Relaxed structures from a DFT study of an O vacancy holding one H in amorphous In-Ga-Zn oxide (In:Ga:Zn = 2:1:3)

They can include metastable forms and reference structures, such as a clean host or a free molecule. Learned potentials proposed many of the starting structures, and made any amorphous part.

A periodic cell (Ga12HIn24O89Zn36, charge +1), relaxed in HSE06:
162
Lattice="12.759 0 0 0 12.759 0 0 0 12.759" pbc="T T T"
O 0.699 2.776 0.011
Zn 4.551 3.287 0.08
O 3.242 1.901 0.19
O 5.624 0.382 0.45
Zn 9.066 0.427 0.527
O 3.334 4.752 0.472
Zn 11.8 6.404 0.497
Zn 1.331 11.597 0.598
Zn 11.555 2.75 0.67
Ga 12.062 9.41 0.67
In 1.3 4.709 0.896
O 5.713 6.868 0.997
O 10.804 10.711 0.974
Zn 6.47 11.389 0.968
O 0.935 9.843 1.235
O 5.29 9.842 1.243
Zn 2.127 8.438 1.393
Zn 1.815 1.819 1.55
O 12.003 4.692 1.486
Zn 6.494 4.993 1.525
O 11.482 7.919 1.621
O 9.375 6.029 1.66
Zn 9.487 8.018 1.703
O 1.052 0.134 1.939
O 5.37 3.288 1.931
O 1.607 6.651 2.091
In 5.451 1.129 2.358
Zn 5.619 8.279 2.364
O 9.044 12.64 2.371
Zn 4.189 10.562 2.648
Ga 9.996 11.1 2.595
O 11.443 2.072 2.684
O 1.647 3.549 2.736
O 3.48 8.483 2.929
O 9.14 9.497 2.908
O 5.711 11.811 2.906
O 3.481 1.348 3.025
Zn 12.596 7.326 3.086
Zn 9.65 1.515 3.2
Zn 12.525 0.482 3.303
In 3.682 3.524 3.254
In 12.18 3.99 3.439
O 7.168 5.09 3.363
Ga 8.894 5.691 3.374
Ga 2.858 6.775 3.429
O 4.131 5.514 3.757
O 2.799 11.073 3.775
O 11.254 11.639 3.901
O 6.489 8.101 4.024
O 0.231 8.938 4.03
Ga 2.735 0.106 4.189
O 12.554 5.867 4.235
H 9.663 3.649 4.267
O 10.079 4.526 4.279
Zn 5.968 6.252 4.35
O 6.1 1.289 4.373
In 7.639 2.709 4.496
O 9.25 7.001 4.594
In 8.359 8.895 4.789
In 2.111 9.373 4.826
O 1.186 0.849 4.853
Ga 11.946 10.133 4.897
In 6.051 11.936 4.941
O 9.466 1.288 5.179
O 2.332 7.138 5.151
O 7.966 11.051 5.196
O 12.367 3.207 5.322
O 3.553 3.205 5.382
O 3.939 0.008 5.665
In 9.793 12.055 5.708
In 1.54 2.941 5.791
O 10.373 9.869 5.806
O 0.555 10.804 5.909
Zn 3.548 5.545 5.968
Zn 9.882 5.85 6.008
Zn 11.009 2.094 6.085
In 0.532 6.317 6.06
In 5.065 1.83 6.217
O 6.591 3.259 6.21
O 5.334 6.285 6.217
O 5.451 10.19 6.21
Zn 0.622 12.675 6.547
Zn 5.636 8.234 6.589
O 11.47 0.237 6.727
O 7.667 8.556 6.836
O 2.744 9.478 6.777
O 1.918 4.929 6.903
O 6.273 12.631 7.034
Zn 6.547 4.949 7.093
O 11.435 5.779 7.07
O 0.04 8.104 7.108
In 3.807 11.183 7.131
In 7.347 10.704 7.263
O 8.466 5.453 7.416
O 0.951 2.046 7.558
In 0.927 9.86 7.81
Zn 10.364 9.877 7.819
O 9.257 11.551 7.791
O 10.669 2.71 7.922
O 1.992 12.082 8.041
O 4.456 1.712 8.234
Ga 11.63 7.191 8.199
Zn 9.301 3.95 8.335
Zn 8.227 7.323 8.273
O 5.183 8.067 8.577
In 10.843 0.019 8.703
Ga 12.323 2.68 8.719
O 10.085 8.121 8.65
O 11.892 10.793 8.694
Zn 5.577 0.145 8.821
In 2.443 1.312 8.751
O 5.524 4.919 8.825
Zn 1.806 4.839 8.987
O 4.309 11.018 9.209
O 7.14 10.29 9.254
Ga 4.588 6.519 9.359
Zn 4.604 3.26 9.513
O 0.07 4.154 9.575
Ga 5.477 9.601 9.601
O 12.368 1.118 9.705
O 2.789 6.376 9.738
O 2.686 3.228 9.788
O 12.413 6.895 9.766
O 1.518 9.492 9.801
O 8.527 3.506 10.01
O 9.47 0.647 10.134
O 8.015 6.92 10.203
O 6.456 0.133 10.417
In 2.259 11.335 10.35
In 8.181 11.74 10.392
O 2.736 0.579 10.632
In 6.974 4.75 10.568
Zn 11.928 10.406 10.603
O 9.816 10.268 10.699
Zn 11.971 5.256 10.839
In 1.277 7.654 10.812
In 9.945 8.051 10.817
O 5.386 6.261 11.043
O 5.598 3.181 11.205
Ga 9.415 2.258 11.255
O 5.616 9.069 11.332
Zn 2.044 2.432 11.447
Zn 12.173 0.532 11.542
O 0.387 11.665 11.542
Zn 6.526 1.479 11.737
O 11.963 8.786 11.694
O 10.478 6.264 11.771
In 6.918 7.53 11.968
O 10.348 3.712 12.111
O 0.64 6.046 12.13
Zn 3.921 0.235 12.264
O 2.845 8.137 12.328
O 3.094 11.239 12.345
Zn 4.173 9.67 12.412
O 10.73 1.175 12.505
In 4.007 6.48 12.542
O 8.143 1.964 12.556
O 7.541 5.223 12.566
Zn 9.304 10.249 12.602
O 8 11.614 12.579
Ga 9.365 5.121 12.743
O 8.697 8.388 12.671

A periodic cell (Ga12HIn24O89Zn36, charge +1), relaxed in r2SCAN:
162
Lattice="12.759 0 0 0 12.759 0 0 0 12.759" pbc="T T T"
Zn 4.535 3.308 0.003
O 3.285 1.87 0.067
O 3.221 4.717 0.173
O 5.645 0.368 0.41
Zn 9.061 0.427 0.5
Zn 11.699 6.297 0.628
Zn 1.337 11.571 0.555
Zn 11.553 2.73 0.718
Ga 12.027 9.374 0.682
O 5.566 6.862 0.933
Zn 6.426 11.368 0.944
In 1.304 4.753 0.992
O 10.781 10.698 0.982
O 0.901 9.831 1.228
O 5.211 9.851 1.283
Zn 1.887 1.696 1.415
Zn 6.34 5.042 1.514
Zn 2.023 8.375 1.514
O 12.001 4.588 1.603
O 11.406 7.901 1.629
O 9.352 5.985 1.694
Zn 9.41 7.969 1.73
O 5.367 3.305 1.809
O 1.247 0.013 2.032
In 5.577 1.194 2.303
O 1.403 6.605 2.273
O 1.853 3.365 2.397
Zn 5.425 8.204 2.359
O 9.047 12.652 2.368
Ga 9.965 11.066 2.6
O 11.607 2.035 2.726
Zn 4.215 10.645 2.691
O 9.114 9.463 2.929
O 5.778 11.869 2.899
O 3.627 1.334 3.033
O 3.361 8.426 3.014
Zn 12.386 7.276 3.205
Zn 12.699 0.478 3.316
Zn 9.99 1.265 3.274
In 3.717 3.508 3.253
O 7.086 4.879 3.397
Ga 8.844 5.503 3.379
O 4.208 5.538 3.478
Ga 2.794 6.655 3.494
In 11.903 4.032 3.645
O 2.865 11.08 3.875
O 11.216 11.653 3.913
O 6.371 8.076 4.004
O 0.206 8.924 3.988
O 9.602 3.961 4.08
Ga 2.798 0.148 4.163
O 6.382 1.493 4.272
Zn 5.929 6.196 4.307
O 11.621 6.048 4.429
O 0.974 4.503 4.637
O 8.942 6.851 4.616
In 7.865 2.926 4.706
In 8.26 8.853 4.766
In 2.113 9.308 4.783
O 1.248 0.931 4.868
Ga 11.922 10.101 4.892
In 6.121 12.057 4.927
O 9.336 1.328 5.101
O 2.274 7.059 5.206
O 7.971 11.051 5.173
H 11.933 2.934 5.304
O 3.714 3.249 5.398
O 4.065 0.084 5.607
In 9.77 12.019 5.715
In 1.673 3.037 5.813
O 10.352 9.812 5.8
Zn 10.033 6.016 5.914
O 0.512 10.808 5.901
In 0.453 6.116 5.967
Zn 10.866 2.109 6.129
In 5.194 1.91 6.201
O 5.295 6.333 6.184
O 5.459 10.248 6.195
Zn 3.486 5.742 6.288
O 6.755 3.315 6.375
Zn 5.603 8.287 6.536
Zn 0.576 12.695 6.506
O 11.395 0.267 6.687
O 2.736 9.46 6.745
O 7.643 8.579 6.83
O 0.009 8.013 7.031
In 3.759 11.219 7.043
O 6.378 12.734 7.014
Zn 6.58 5.083 7.098
O 1.971 5.034 7.196
O 11.392 5.628 7.179
In 7.325 10.722 7.275
O 8.483 5.548 7.405
O 0.869 2.137 7.469
In 0.894 9.784 7.771
Zn 10.38 9.839 7.811
O 9.261 11.517 7.797
O 10.619 2.731 7.939
O 1.968 12.156 7.923
O 4.448 1.741 8.182
Ga 11.684 7.117 8.219
Zn 9.348 4.094 8.325
Zn 8.247 7.363 8.261
O 5.125 8.105 8.524
In 10.839 0.005 8.733
In 2.399 1.372 8.68
Ga 12.287 2.715 8.727
O 10.149 8.092 8.658
O 11.89 10.783 8.695
Zn 5.517 0.156 8.784
O 5.48 4.949 8.755
O 4.296 11.065 9.126
Zn 1.75 4.953 9.178
Ga 4.602 6.548 9.331
O 7.115 10.268 9.273
Zn 4.592 3.284 9.453
Ga 5.415 9.629 9.588
O 12.386 1.113 9.651
O 0.057 4.087 9.731
O 12.552 6.774 9.741
O 2.679 3.264 9.756
O 1.54 9.489 9.76
O 8.619 3.591 10.028
O 2.874 6.405 10.042
O 9.408 0.674 10.101
O 8.023 7.006 10.197
In 2.214 11.365 10.295
O 6.376 0.121 10.407
In 8.138 11.758 10.39
O 2.776 0.58 10.528
In 6.988 4.757 10.546
O 9.8 10.286 10.717
Zn 11.861 10.521 10.65
In 9.887 8.065 10.824
Zn 11.91 5.234 10.915
In 1.148 7.763 10.95
O 5.471 6.272 10.973
O 5.611 3.188 11.128
Ga 9.443 2.264 11.268
O 5.49 9.062 11.321
Zn 2.064 2.481 11.4
O 0.369 11.733 11.535
Zn 12.396 0.79 11.612
Zn 6.517 1.496 11.699
O 11.975 8.813 11.663
O 10.445 6.288 11.809
In 6.861 7.555 11.994
Zn 3.983 0.221 12.142
O 10.363 3.732 12.17
O 0.542 6.034 12.239
In 3.87 6.465 12.256
O 3.077 11.261 12.292
O 2.725 8.161 12.438
O 10.704 1.168 12.477
O 8.123 1.985 12.548
Zn 4.074 9.657 12.455
O 0.57 2.35 12.601
O 7.494 5.26 12.576
Zn 9.271 10.252 12.622
O 7.973 11.619 12.587
Ga 9.305 5.115 12.743
O 8.645 8.405 12.711

A periodic cell (Ga12HIn24O89Zn36, charge +1), relaxed in HSE06:
162
Lattice="12.759 0 0 0 12.759 0 0 0 12.759" pbc="T T T"
O 3.267 1.875 0.031
Zn 4.501 3.315 0.027
O 3.221 4.754 0.185
O 5.617 0.378 0.436
Zn 9.057 0.413 0.5
Zn 1.313 11.557 0.535
Zn 11.695 6.282 0.62
Zn 11.559 2.728 0.706
Ga 12.016 9.352 0.664
O 5.57 6.872 0.922
In 1.319 4.794 1.015
O 10.767 10.66 0.985
Zn 6.414 11.39 0.959
O 0.89 9.812 1.194
O 5.194 9.874 1.289
Zn 1.874 1.712 1.377
Zn 6.343 5.044 1.519
Zn 2.03 8.379 1.502
O 12.027 4.59 1.61
O 11.408 7.887 1.619
O 9.354 5.967 1.7
Zn 9.414 7.956 1.738
O 5.345 3.307 1.827
O 1.216 0.032 1.973
In 5.559 1.201 2.322
O 1.412 6.619 2.279
Zn 5.434 8.222 2.343
O 1.871 3.375 2.374
O 9.057 12.629 2.359
Ga 9.964 11.045 2.603
O 11.594 2.049 2.728
Zn 4.214 10.669 2.709
O 9.108 9.45 2.938
O 5.774 11.884 2.926
O 3.621 1.33 3.041
O 3.355 8.443 3.017
Zn 12.386 7.292 3.205
Zn 12.753 0.545 3.306
Zn 10.004 1.224 3.277
In 3.704 3.504 3.268
O 7.078 4.897 3.391
Ga 8.831 5.504 3.386
O 4.178 5.532 3.53
Ga 2.796 6.681 3.498
In 11.901 4.035 3.645
O 2.849 11.103 3.879
O 11.185 11.64 3.927
O 6.379 8.077 3.99
O 0.199 8.943 3.984
O 9.581 3.977 4.123
Ga 2.826 0.164 4.204
O 6.392 1.497 4.271
Zn 5.917 6.205 4.312
O 11.633 6.043 4.418
O 0.961 4.489 4.647
O 8.952 6.856 4.611
In 7.875 2.907 4.723
In 8.255 8.846 4.766
In 2.092 9.338 4.773
O 1.261 0.932 4.875
Ga 11.913 10.107 4.896
In 6.144 12.061 4.94
O 9.333 1.313 5.094
O 2.246 7.086 5.197
O 7.977 11.045 5.177
H 11.943 2.905 5.273
O 3.702 3.175 5.386
O 4.093 0.068 5.625
In 9.774 12.006 5.717
In 1.681 3.065 5.841
O 10.354 9.801 5.803
Zn 10.034 5.998 5.91
O 0.499 10.806 5.909
In 0.444 6.117 5.955
Zn 10.857 2.103 6.128
In 5.204 1.9 6.205
O 5.3 6.345 6.201
O 5.475 10.257 6.214
Zn 3.465 5.839 6.29
O 6.75 3.31 6.364
Zn 0.568 12.695 6.505
Zn 5.633 8.294 6.566
O 11.384 0.264 6.695
O 2.727 9.477 6.721
O 7.666 8.587 6.837
O 0.02 8.021 7.032
In 3.766 11.206 7.048
O 6.408 12.743 7.006
Zn 6.577 5.071 7.108
O 1.976 5.059 7.18
O 11.416 5.653 7.166
In 7.34 10.726 7.273
O 8.485 5.541 7.413
O 0.884 2.146 7.477
In 0.897 9.782 7.764
Zn 10.394 9.821 7.804
O 9.271 11.503 7.781
O 10.627 2.764 7.92
O 1.984 12.165 7.905
O 4.464 1.737 8.18
Ga 11.723 7.115 8.227
Zn 9.323 4.076 8.349
Zn 8.284 7.354 8.266
O 5.132 8.109 8.539
In 2.425 1.369 8.657
Ga 12.282 2.702 8.724
O 10.193 8.074 8.686
O 11.89 10.777 8.691
In 10.822 12.743 8.728
Zn 5.54 0.15 8.778
O 5.504 4.947 8.781
O 4.302 11.066 9.113
Zn 1.738 4.968 9.17
Ga 4.631 6.548 9.345
O 7.108 10.306 9.266
Zn 4.587 3.282 9.458
O 12.343 1.101 9.634
Ga 5.423 9.641 9.588
O 2.675 3.262 9.728
O 0.057 4.06 9.739
O 12.67 6.734 9.696
O 1.546 9.497 9.748
O 8.597 3.58 10.048
O 2.909 6.404 10.049
O 9.395 0.658 10.093
O 8.033 7.049 10.208
In 2.187 11.373 10.289
O 6.369 0.121 10.417
In 8.125 11.764 10.409
O 2.743 0.577 10.504
In 6.967 4.718 10.584
Zn 11.845 10.503 10.641
O 9.783 10.272 10.724
In 9.868 8.063 10.836
Zn 11.957 5.255 10.908
In 1.17 7.774 10.946
O 5.493 6.267 10.983
O 5.588 3.182 11.149
Ga 9.432 2.249 11.286
O 5.498 9.06 11.315
Zn 2.039 2.474 11.367
O 0.351 11.722 11.514
Zn 12.376 0.782 11.595
O 11.974 8.79 11.644
Zn 6.5 1.489 11.717
O 10.454 6.274 11.789
In 6.865 7.558 11.986
Zn 3.961 0.219 12.138
O 10.334 3.716 12.199
O 0.554 6.051 12.248
In 3.885 6.473 12.243
O 3.067 11.257 12.262
O 2.739 8.157 12.428
Zn 4.083 9.665 12.445
O 10.687 1.161 12.465
O 8.11 1.965 12.554
O 0.552 2.331 12.571
O 7.498 5.256 12.578
Zn 9.253 10.239 12.624
O 7.959 11.607 12.587
Ga 9.306 5.117 12.743
O 8.639 8.388 12.722
